Relaxed crystal structures

Ti2MoC2 (C2/m), relaxed in r2SCAN:
{"group": "C2/m", "cell": {"a": 9.547, "b": 4.356, "c": 6.036, "beta": 109.54}, "sites": [["Ti", "4i", 0.0064, 0, 0.2423], ["Ti", "4i", 0.3356, 0, 0.9222], ["Mo", "4i", 0.3424, 0, 0.4125], ["C", "4i", 0.1661, 0, 0.0844], ["C", "4i", 0.4996, 0, 0.2508]]}

Sr4Ni3C5 (C2/m), relaxed in r2SCAN:
{"group": "C2/m", "cell": {"a": 11.38, "b": 3.892, "c": 10.186, "beta": 109.63}, "sites": [["Sr", "4i", 0.0973, 0, 0.396], ["Sr", "4i", 0.2539, 0, 0.8409], ["Ni", "2a", 0, 0, 0], ["Ni", "4i", 0.4621, 0, 0.1589], ["C", "2b", 0, 0.5, 0], ["C", "4i", 0.3377, 0, 0.3855], ["C", "4i", 0.4027, 0, 0.303]]}

Hf2Ta2C3 (R-3m), relaxed in r2SCAN:
{"group": "R-3m", "cell": {"a": 3.205, "c": 30.793}, "sites": [["Hf", "6c", 0, 0, 0.2903], ["Ta", "6c", 0, 0, 0.1275], ["C", "3a", 0, 0, 0], ["C", "6c", 0, 0, 0.4228]]}
